Relaxed structures from a DFT study of the gas-phase reaction HfCpCl3 + Si(OH)3(Si(OH)3) → Hf(Si(OH)3)CpCl2 + SiCl(OH)3; second reactant: a molecular model of an oxygen vacancy, surface modeled: silica

They can include metastable forms and fragments. Learned potentials proposed many of the starting structures.

A free molecule (5 C, 2 Cl, 8 H, 1 Hf, 3 O and 1 Si atoms, singlet), relaxed in ωB97X-D3(BJ):
20
pbc="F F F"
Hf 0.989 0.645 -0.432
C 0.53 2.214 1.39
H 0.934 3.224 1.308
C -0.737 1.781 0.92
H -1.468 2.396 0.395
C -0.862 0.396 1.202
H -1.727 -0.229 0.984
C 0.325 -0.022 1.866
H 0.547 -1.045 2.172
C 1.181 1.096 1.987
H 2.179 1.096 2.425
Cl 0.759 2.183 -2.19
Cl 3.094 -0.398 -0.512
O -0.05 -2.045 -2.762
H 0.89 -2.23 -2.851
Si -0.535 -1.379 -1.316
O -2.115 -0.968 -1.62
H -2.335 -0.864 -2.551
O -0.55 -2.523 -0.115
H -1.051 -3.328 -0.297

The reactants' complex (5 C, 3 Cl, 11 H, 1 Hf, 6 O and 2 Si atoms, singlet), relaxed in ωB97X-D3(BJ):
28
pbc="F F F"
Hf 0.196 0.937 0.599
C 1.52 1.799 2.554
H 1.882 2.824 2.515
C 0.266 1.381 3.055
H -0.509 2.025 3.465
C 0.175 -0.026 2.887
H -0.682 -0.643 3.154
C 1.368 -0.471 2.272
H 1.593 -1.494 1.973
C 2.198 0.66 2.059
H 3.173 0.656 1.573
Cl 1.847 -0.236 -0.918
Cl -2.177 1.36 1.105
Cl 0.761 3.187 -0.092
O 0.488 0.218 -3.787
H 1.356 0.271 -3.367
Si -0.739 -0.009 -2.747
O -0.737 1.159 -1.532
H -0.701 2.101 -1.756
O -2.075 0.141 -3.671
H -2.901 -0.203 -3.315
Si -0.792 -1.842 -1.336
O 0.351 -2.999 -1.357
H 1.257 -2.681 -1.255
O -2.247 -2.575 -1.504
H -2.32 -3.513 -1.297
O -0.826 -1.101 0.2
H -1.726 -0.927 0.524
